Relaxed crystal structures

TbPO4 (Cmcm), relaxed in r2SCAN:
{"group": "Cmcm", "cell": {"a": 6.914, "b": 6.106, "c": 6.928}, "sites": [["Tb", "4c", 0, 0.6378, 0.25], ["P", "4c", 0, 0.1438, 0.25], ["O", "8g", 0.1777, -0.0063, 0.25], ["O", "8f", 0, 0.2986, 0.0747]]}

AcPO4 (I41/a), relaxed in r2SCAN:
{"group": "I4_1/a", "origin": 2, "cell": {"a": 5.069, "c": 12.368}, "sites": [["Ac", "4b", 0, 0.25, 0.625], ["P", "4a", 0, 0.25, 0.125], ["O", "16f", 0.082, 0.0106, 0.1942]]}

ScPO4 (Cmcm), relaxed in r2SCAN:
{"group": "Cmcm", "cell": {"a": 6.642, "b": 5.925, "c": 6.484}, "sites": [["Sc", "4c", 0, 0.6204, 0.25], ["P", "4c", 0, 0.1389, 0.25], ["O", "8g", 0.1851, -0.0127, 0.25], ["O", "8f", 0, 0.3019, 0.0648]]}

AcPO4 (Cmcm), relaxed in r2SCAN:
{"group": "Cmcm", "cell": {"a": 7.341, "b": 6.606, "c": 7.498}, "sites": [["Ac", "4c", 0, 0.659, 0.25], ["P", "4c", 0, 0.1604, 0.25], ["O", "8g", 0.1683, 0.0216, 0.25], ["O", "8f", 0, 0.3016, 0.0862]]}
